Relaxed structures from a DFT study of Ni(iPr-amd)2 adsorbed on Al/Ni-terminated NiAl(110) precovered with 7.3 CH3 per nm²

They can include metastable forms and reference structures, such as a clean host or a free molecule. Learned potentials proposed many of the starting structures, and made any amorphous part.

A slab (Al56C28H70N4Ni57), relaxed in rev-vdW-DF2 with the first 56 atoms held:
215
Lattice="14.112 0 0 -4.704 11.6418 0 0 0 27.5" pbc="T T F"
Ni 0 0 6
Ni 7.056 0 6
Al 4.704 0.832 6
Al 11.76 0.832 6
Ni 2.352 1.663 6
Ni 9.408 1.663 6
Al 0 2.495 6
Al 7.056 2.495 6
Ni 4.704 3.326 6
Ni 11.76 3.326 6
Al 2.352 4.158 6
Al 9.408 4.158 6
Ni 0 4.989 6
Ni 7.056 4.989 6
Al -2.352 5.821 6
Al 4.704 5.821 6
Ni 2.352 6.652 6
Ni 9.408 6.652 6
Al 0 7.484 6
Al 7.056 7.484 6
Ni -2.352 8.316 6
Ni 4.704 8.316 6
Al 2.352 9.147 6
Al 9.408 9.147 6
Ni 0 9.979 6
Ni 7.056 9.979 6
Al -2.352 10.81 6
Al 4.704 10.81 6
Ni 3.528 0 8.037
Ni 10.584 0 8.037
Al 1.176 0.832 8.037
Al 8.232 0.832 8.037
Ni 5.88 1.663 8.037
Ni 12.936 1.663 8.037
Al 3.528 2.495 8.037
Al 10.584 2.495 8.037
Ni 1.176 3.326 8.037
Ni 8.232 3.326 8.037
Al -1.176 4.158 8.037
Al 5.88 4.158 8.037
Ni 3.528 4.989 8.037
Ni 10.584 4.989 8.037
Al 1.176 5.821 8.037
Al 8.232 5.821 8.037
Ni -1.176 6.652 8.037
Ni 5.88 6.652 8.037
Al 3.528 7.484 8.037
Al 10.584 7.484 8.037
Ni 1.176 8.316 8.037
Ni 8.232 8.316 8.037
Al -1.176 9.147 8.037
Al 5.88 9.147 8.037
Ni -3.528 9.979 8.037
Ni 3.528 9.979 8.037
Al 1.176 10.81 8.037
Al 8.232 10.81 8.037
Al 4.696 0.786 10.012
Al 11.75 0.784 10.01
Al 2.375 4.135 9.969
Al 9.428 4.13 9.969
Al 0.037 7.462 9.987
Al 7.089 7.459 9.986
Ni 0.016 9.947 10.028
Ni 7.073 9.943 10.028
Al -2.337 10.791 10.025
Al 4.716 10.79 10.025
Ni 0.051 -0.001 10.089
Ni 7.105 0.001 10.09
Ni 2.336 1.627 10.123
Ni 9.387 1.621 10.126
Al 0.008 2.482 10.109
Al 7.063 2.482 10.109
Ni 4.718 3.312 10.084
Ni 11.773 3.309 10.084
Ni 0.002 4.951 10.102
Ni 7.056 4.953 10.105
Al -2.327 5.79 10.129
Al 4.727 5.792 10.124
Ni 9.469 6.646 10.124
Ni 2.416 6.654 10.127
Ni -2.34 8.263 10.12
Ni 4.706 8.263 10.118
Al 2.383 9.135 10.085
Al 9.442 9.13 10.088
Ni 5.777 1.562 11.914
Ni 12.829 1.555 11.91
Ni 1.293 3.427 11.936
Ni 8.34 3.421 11.94
Ni 10.482 4.886 11.949
Ni 3.436 4.904 11.954
Al 1.178 5.851 12.027
Al 8.229 5.854 12.031
Ni -1.059 6.739 11.954
Ni 5.975 6.735 11.954
Ni 1.147 8.32 11.977
Ni 8.185 8.315 11.977
Al -1.152 9.18 12.047
Al 5.896 9.176 12.032
Ni -3.469 10.019 11.979
Ni 3.579 10.007 11.979
Ni -1.168 11.63 12
Ni 5.883 11.624 11.998
Al 3.551 2.427 12.103
Al 10.604 2.42 12.1
Al 1.203 10.769 12.096
Al 8.261 10.764 12.087
Al 1.106 0.889 12.308
Al 8.155 0.887 12.332
Al -1.161 4.109 12.288
Al 5.896 4.115 12.293
Al 10.623 7.442 12.3
Al 3.566 7.441 12.359
C 2.688 3.684 13.676
C 9.738 3.669 13.679
C 0.355 6.925 13.69
C 7.429 6.968 13.684
C -1.967 10.211 13.695
C 5.14 10.216 13.704
H 1.642 3.633 14.04
H 8.692 3.618 14.039
H 3.113 4.644 14.032
H 10.164 4.624 14.044
H -0.698 6.883 14.036
H 6.372 6.907 14.018
H 0.773 7.892 14.039
H 7.823 7.947 14.031
H -3.039 10.173 13.991
H 4.08 10.171 14.028
H 5.542 11.195 14.042
H -1.578 11.186 14.058
C 0.841 1.061 14.321
H 3.227 2.904 14.253
H 10.271 2.881 14.253
C -1.208 4.116 14.339
C 5.868 4.132 14.34
H 0.885 6.149 14.28
H 7.965 6.21 14.291
C 10.647 7.377 14.334
H -1.481 9.45 14.34
H 5.668 9.455 14.311
C 7.913 1.036 14.357
C 3.552 7.417 14.415
H 0.145 1.879 14.555
H 7.251 1.871 14.623
H 0.415 0.133 14.731
H 7.448 0.116 14.742
H 5.47 3.179 14.72
H 12.476 3.172 14.714
H -1.825 4.948 14.713
H 5.234 4.946 14.725
H 10.18 6.464 14.733
H -0.203 4.216 14.78
H 6.873 4.259 14.772
H 3.071 6.513 14.821
H -2.448 7.42 14.752
H 4.568 7.454 14.838
H 10.101 8.234 14.756
H 2.999 8.289 14.798
H 1.789 1.249 14.85
H 8.873 1.178 14.881
H 0.713 9.701 15.033
H 8.463 10.279 15.372
H 4.126 1.355 15.921
C 0.905 10 16.075
H 1.978 10.227 16.166
H 7.035 9.684 16.261
C 8.13 9.803 16.308
H 0.339 10.922 16.254
H 8.59 8.808 16.36
H 0.986 7.964 16.686
H 3.217 2.579 16.84
H 9.223 6.182 16.791
C 4.006 1.815 16.915
H -0.003 1.764 16.963
H 0.169 6.22 17.053
N -0.93 8.691 17.064
C 0.512 8.895 17.053
H 4.948 2.327 17.167
H -1.394 5.394 17.207
H 12.875 0.035 17.333
C -1.499 7.535 17.42
Ni -2.518 9.658 17.493
C 8.528 10.647 17.522
C -0.785 6.222 17.595
N -2.808 7.735 17.589
N -2.147 11.535 17.579
C 1.261 0.192 17.703
N -4.137 10.698 17.673
C 0.65 1.563 17.826
H 1.416 2.343 17.848
C 9.143 6.523 17.833
H 8.499 7.411 17.853
H 4.55 0.064 17.978
C 3.683 0.739 17.962
H 8.646 5.735 18.419
H 11.066 5.849 18.437
C 10.526 6.813 18.414
H 2.14 9.313 18.449
C 1.051 9.153 18.468
H 0.04 1.639 18.739
H -0.571 6.021 18.657
H 6.751 10.191 18.697
C 7.846 10.163 18.806
H 0.576 10.038 18.914
H 8.137 9.131 19.044
H 0.84 8.296 19.125
C 3.572 1.307 19.384
H 2.783 2.067 19.474
H 4.523 1.778 19.678
H 8.129 10.798 19.658
C 10.449 7.329 19.857
H 10.003 8.334 19.879
H 3.352 0.499 20.097
H -2.657 7.402 20.297
H 9.842 6.659 20.485

A slab (Al56C28H70N4Ni57), relaxed in rev-vdW-DF2 with the first 56 atoms held:
215
Lattice="14.112 0 0 -4.704 11.6418 0 0 0 27.5" pbc="T T F"
Ni 0 0 6
Ni 7.056 0 6
Al 4.704 0.832 6
Al 11.76 0.832 6
Ni 2.352 1.663 6
Ni 9.408 1.663 6
Al 0 2.495 6
Al 7.056 2.495 6
Ni 4.704 3.326 6
Ni 11.76 3.326 6
Al 2.352 4.158 6
Al 9.408 4.158 6
Ni 0 4.989 6
Ni 7.056 4.989 6
Al -2.352 5.821 6
Al 4.704 5.821 6
Ni 2.352 6.652 6
Ni 9.408 6.652 6
Al 0 7.484 6
Al 7.056 7.484 6
Ni -2.352 8.316 6
Ni 4.704 8.316 6
Al 2.352 9.147 6
Al 9.408 9.147 6
Ni 0 9.979 6
Ni 7.056 9.979 6
Al -2.352 10.81 6
Al 4.704 10.81 6
Ni 3.528 0 8.037
Ni 10.584 0 8.037
Al 1.176 0.832 8.037
Al 8.232 0.832 8.037
Ni 5.88 1.663 8.037
Ni 12.936 1.663 8.037
Al 3.528 2.495 8.037
Al 10.584 2.495 8.037
Ni 1.176 3.326 8.037
Ni 8.232 3.326 8.037
Al -1.176 4.158 8.037
Al 5.88 4.158 8.037
Ni 3.528 4.989 8.037
Ni 10.584 4.989 8.037
Al 1.176 5.821 8.037
Al 8.232 5.821 8.037
Ni -1.176 6.652 8.037
Ni 5.88 6.652 8.037
Al 3.528 7.484 8.037
Al 10.584 7.484 8.037
Ni 1.176 8.316 8.037
Ni 8.232 8.316 8.037
Al -1.176 9.147 8.037
Al 5.88 9.147 8.037
Ni -3.528 9.979 8.037
Ni 3.528 9.979 8.037
Al 1.176 10.81 8.037
Al 8.232 10.81 8.037
Al 4.699 0.785 10.009
Al 11.753 0.783 10.011
Al 2.376 4.133 9.971
Al 9.429 4.127 9.971
Al 0.04 7.46 9.987
Al 7.093 7.457 9.989
Ni 0.019 9.946 10.027
Ni 7.074 9.941 10.026
Al -2.34 10.786 10.025
Al 4.717 10.786 10.025
Ni 2.339 1.624 10.118
Ni 9.39 1.618 10.126
Al 0.012 2.481 10.108
Al 7.066 2.48 10.108
Ni 4.719 3.31 10.086
Ni 11.775 3.306 10.085
Ni 7.059 4.949 10.107
Ni 0.007 4.952 10.107
Al -2.327 5.786 10.128
Al 4.73 5.789 10.126
Ni 2.418 6.649 10.128
Ni 9.472 6.642 10.128
Ni -2.345 8.255 10.115
Ni 4.708 8.258 10.119
Al 2.384 9.13 10.085
Al 9.44 9.126 10.082
Ni -4.654 11.637 10.087
Ni 2.403 11.64 10.088
Ni 5.782 1.558 11.911
Ni 12.836 1.551 11.91
Ni 1.3 3.426 11.941
Ni 8.344 3.412 11.943
Ni -1.065 6.736 11.95
Ni 3.438 4.899 11.956
Ni 10.484 4.885 11.954
Al 8.231 5.848 12.036
Al 1.182 5.854 12.037
Ni 5.982 6.732 11.956
Ni 1.145 8.318 11.983
Ni 8.203 8.312 11.981
Al -1.156 9.174 12.031
Al 5.903 9.171 12.033
Ni -3.475 9.987 11.975
Ni 3.58 9.994 11.975
Ni -1.163 11.625 11.986
Ni 5.886 11.62 11.995
Al 3.553 2.42 12.103
Al 10.609 2.416 12.101
Al 1.207 10.764 12.095
Al 8.266 10.758 12.088
Al 1.111 0.876 12.291
Al 8.159 0.876 12.327
Al -1.156 4.11 12.273
Al 5.899 4.109 12.294
Al 10.627 7.425 12.339
Al 3.571 7.436 12.361
C 2.687 3.659 13.679
C 9.751 3.656 13.688
C 0.365 6.956 13.695
C 7.416 6.954 13.687
C -1.947 10.197 13.695
C 5.167 10.216 13.702
H 8.705 3.603 14.047
H 3.121 4.615 14.034
H 10.175 4.614 14.047
H -0.696 6.893 14.014
H 6.355 6.905 14.012
H 0.755 7.936 14.044
H 7.817 7.931 14.035
H -3.008 10.148 14.02
H 4.11 10.16 14.034
H -1.571 11.19 14.016
H 5.549 11.212 14.012
H 1.649 3.609 14.063
C 0.823 1.03 14.303
H 3.227 2.874 14.251
H 10.288 2.87 14.262
C -1.183 4.132 14.316
C 5.867 4.126 14.341
H 0.896 6.195 14.301
H 7.937 6.192 14.3
H -1.41 9.456 14.321
H 5.715 9.486 14.33
C 7.891 1.011 14.351
C 3.557 7.419 14.414
C 10.636 7.38 14.389
H 7.197 1.825 14.601
H 0.152 1.859 14.566
H 0.374 0.108 14.706
H 7.458 0.076 14.743
H 5.44 3.188 14.724
H 12.505 3.192 14.698
H -1.796 4.965 14.694
H 5.258 4.96 14.723
H 1.776 1.194 14.833
H -0.176 4.227 14.752
H 6.875 4.223 14.774
H 3.107 6.502 14.826
H 10.095 6.51 14.795
H -2.457 7.347 14.804
H 4.571 7.494 14.838
H 2.975 8.275 14.794
H 10.146 8.285 14.78
H 8.84 1.198 14.879
H 11.97 1.076 15.164
H 4.31 0.524 15.308
H 8.235 9.283 16.106
H 10.594 0.504 16.151
C 11.671 0.732 16.166
C 4.474 0.981 16.295
H 3.923 1.931 16.324
H 5.55 1.195 16.386
H 7.514 11.443 16.36
H 3.298 4.375 16.671
H -1.56 8.974 16.755
H 11.522 2.735 16.868
H 9.155 8.071 17.02
C 8.416 8.88 17.115
C 11.972 1.789 17.228
H -0.33 10.686 17.199
H -0.311 5.298 17.303
C 3.998 0.061 17.42
N -0.709 2.002 17.359
N 2.546 0 17.466
Ni 0.928 1.05 17.521
H 12.25 4.446 17.452
H 7.478 8.437 17.484
C -2.847 10.51 17.536
N -4.154 10.813 17.501
N 1.204 2.991 17.629
C -0.127 3.17 17.599
H -3.007 8.356 17.566
C -2.24 9.134 17.606
C 3.398 4.158 17.745
C -0.831 4.481 17.823
H 4.049 3.283 17.86
C 8.881 9.998 18.06
H 3.902 5.012 18.223
H 8.031 10.689 18.151
C 2.029 3.935 18.381
H 1.511 4.912 18.358
H 10.241 1.312 18.469
H -1.652 9.008 18.529
C 11.324 1.469 18.582
H 5.679 0.438 18.753
C 4.579 0.467 18.78
H -0.865 4.727 18.897
H 11.762 0.564 19.027
H 4.269 1.485 19.051
H 11.483 2.296 19.29
H 9.955 8.721 19.493
C 9.167 9.487 19.479
H -0.474 11.428 19.571
H 2.575 2.502 19.924
C 2.141 3.51 19.852
H 8.26 9.038 19.913
H 9.484 10.319 20.125
H 1.149 3.479 20.326
H 2.777 4.207 20.42

A slab (Al56C28H70N4Ni57), relaxed in rev-vdW-DF2 with the first 56 atoms held:
215
Lattice="14.112 0 0 -4.704 11.6418 0 0 0 27.5" pbc="T T F"
Ni 0 0 6
Ni 7.056 0 6
Al 4.704 0.832 6
Al 11.76 0.832 6
Ni 2.352 1.663 6
Ni 9.408 1.663 6
Al 0 2.495 6
Al 7.056 2.495 6
Ni 4.704 3.326 6
Ni 11.76 3.326 6
Al 2.352 4.158 6
Al 9.408 4.158 6
Ni 0 4.989 6
Ni 7.056 4.989 6
Al -2.352 5.821 6
Al 4.704 5.821 6
Ni 2.352 6.652 6
Ni 9.408 6.652 6
Al 0 7.484 6
Al 7.056 7.484 6
Ni -2.352 8.316 6
Ni 4.704 8.316 6
Al 2.352 9.147 6
Al 9.408 9.147 6
Ni 0 9.979 6
Ni 7.056 9.979 6
Al -2.352 10.81 6
Al 4.704 10.81 6
Ni 3.528 0 8.037
Ni 10.584 0 8.037
Al 1.176 0.832 8.037
Al 8.232 0.832 8.037
Ni 5.88 1.663 8.037
Ni 12.936 1.663 8.037
Al 3.528 2.495 8.037
Al 10.584 2.495 8.037
Ni 1.176 3.326 8.037
Ni 8.232 3.326 8.037
Al -1.176 4.158 8.037
Al 5.88 4.158 8.037
Ni 3.528 4.989 8.037
Ni 10.584 4.989 8.037
Al 1.176 5.821 8.037
Al 8.232 5.821 8.037
Ni -1.176 6.652 8.037
Ni 5.88 6.652 8.037
Al 3.528 7.484 8.037
Al 10.584 7.484 8.037
Ni 1.176 8.316 8.037
Ni 8.232 8.316 8.037
Al -1.176 9.147 8.037
Al 5.88 9.147 8.037
Ni -3.528 9.979 8.037
Ni 3.528 9.979 8.037
Al 1.176 10.81 8.037
Al 8.232 10.81 8.037
Al 4.696 0.787 10.009
Al 11.752 0.787 10.01
Al 2.372 4.133 9.97
Al 9.429 4.131 9.97
Al 0.033 7.461 9.986
Al 7.091 7.462 9.986
Ni 0.018 9.948 10.026
Ni 7.075 9.947 10.029
Al -2.34 10.79 10.025
Al 4.717 10.79 10.022
Ni 0.05 0.002 10.087
Ni 7.108 0.002 10.088
Ni 2.333 1.624 10.126
Ni 9.387 1.622 10.125
Al 0.009 2.484 10.108
Al 7.064 2.483 10.108
Ni 4.718 3.312 10.084
Ni 11.774 3.311 10.084
Ni 0 4.954 10.105
Ni 7.059 4.954 10.106
Al -2.33 5.791 10.126
Al 4.728 5.791 10.127
Ni 2.412 6.649 10.127
Ni 9.469 6.649 10.127
Ni -2.351 8.262 10.12
Ni 4.708 8.262 10.116
Al 2.383 9.132 10.085
Al 9.438 9.132 10.088
Ni 5.778 1.562 11.909
Ni 12.836 1.561 11.91
Ni 1.285 3.426 11.94
Ni 8.342 3.422 11.941
Ni 3.427 4.897 11.953
Ni 10.487 4.897 11.953
Al 1.171 5.856 12.033
Al 8.231 5.857 12.036
Ni -1.078 6.736 11.954
Ni 5.986 6.74 11.955
Ni 1.136 8.319 11.974
Ni 8.189 8.319 11.983
Al -1.156 9.179 12.03
Al 5.899 9.176 12.03
Ni -3.476 10.006 11.978
Ni 3.583 10.015 11.974
Ni -1.168 11.629 11.993
Ni 5.883 11.63 11.991
Al 3.55 2.426 12.1
Al 10.607 2.421 12.097
Al 1.207 10.77 12.09
Al 8.262 10.769 12.094
Al 1.105 0.889 12.323
Al 8.151 0.89 12.345
Al -1.162 4.111 12.297
Al 5.896 4.113 12.289
Al 3.567 7.44 12.325
Al 10.617 7.441 12.343
C 2.694 3.681 13.678
C 9.745 3.653 13.669
C 0.342 6.954 13.688
C 7.4 6.978 13.684
C -1.894 10.22 13.703
C 5.127 10.21 13.685
H 1.65 3.63 14.043
H 8.697 3.602 14.026
H 3.12 4.639 14.036
H 10.165 4.61 14.035
H -0.72 6.893 14.006
H 6.348 6.902 14.03
H 0.733 7.933 14.04
H -2.95 10.157 14.036
H 4.063 10.166 14
H -1.509 11.209 14.029
H 5.515 11.203 14.001
H 7.787 7.951 14.057
C 0.885 1.039 14.346
H 3.233 2.899 14.255
H 10.276 2.87 14.251
C -1.201 4.11 14.347
C 5.862 4.123 14.333
H 0.867 6.192 14.297
H 7.945 6.213 14.273
H -1.346 9.478 14.319
H 5.654 9.472 14.324
C 7.912 1.016 14.378
C 3.531 7.431 14.371
C 10.615 7.4 14.391
H 7.245 1.847 14.646
H 0.208 1.858 14.62
H 0.448 0.109 14.736
H 5.44 3.182 14.718
H 12.496 3.161 14.721
H -1.825 4.933 14.732
H 5.253 4.956 14.717
H 2.955 8.301 14.725
H 7.45 0.09 14.759
H -0.197 4.218 14.784
H 6.87 4.226 14.762
H 10.257 6.442 14.797
H 3.042 6.528 14.769
H 4.532 7.481 14.827
H -2.487 7.563 14.801
H 9.963 8.192 14.792
H 1.847 1.201 14.86
H 8.871 1.164 14.903
H 7.597 10.77 15.329
H 11.989 0.825 15.779
H 8.589 5.383 16.124
C 7.43 11.45 16.179
H 5.331 11.174 16.347
H -4.087 10.246 16.492
H 8.535 3.687 16.677
H -2.778 9.079 16.747
H 3.862 5.693 16.761
H 3.668 10.245 16.8
H 8.341 11.461 16.789
C 8.854 4.706 16.95
H 9.95 4.7 17.047
C 6.216 11.014 16.992
H 3.07 8.601 17.122
C -3.295 9.942 17.19
N 6.272 9.587 17.293
H -2.575 10.771 17.276
H 5.235 4.869 17.517
C 5.171 8.868 17.509
C 3.758 9.381 17.472
C 4.321 5.442 17.727
H -2.674 6.858 17.796
N 5.524 7.608 17.796
H 10.724 1.305 17.981
H 7.071 5.049 18.045
Ni 7.355 8.143 18.008
C 10.732 0.235 18.246
C 8.148 5.161 18.232
H 3.627 4.793 18.284
N 8.315 6.58 18.533
C 4.617 6.716 18.523
N 9.199 8.551 18.453
H 3.433 9.705 18.474
C 9.471 7.254 18.57
C 10.222 9.582 18.555
H 9.782 0.002 18.748
C 10.852 6.676 18.71
H 3.653 7.241 18.654
H 8.885 11.291 18.727
H 10.824 5.6 18.894
H 11.544 0.061 18.965
H 8.145 3.224 19.214
H -3.07 9.172 19.175
C 9.685 10.805 19.297
C 8.478 4.252 19.426
H -2.725 7.15 19.546
H -3.625 11.541 19.453
H 9.556 4.213 19.638
H 6.123 5.923 19.889
C 5.147 6.422 19.93
H 7.968 4.602 20.335
H 9.277 10.513 20.275
H 4.443 5.777 20.477
H 5.278 7.356 20.496
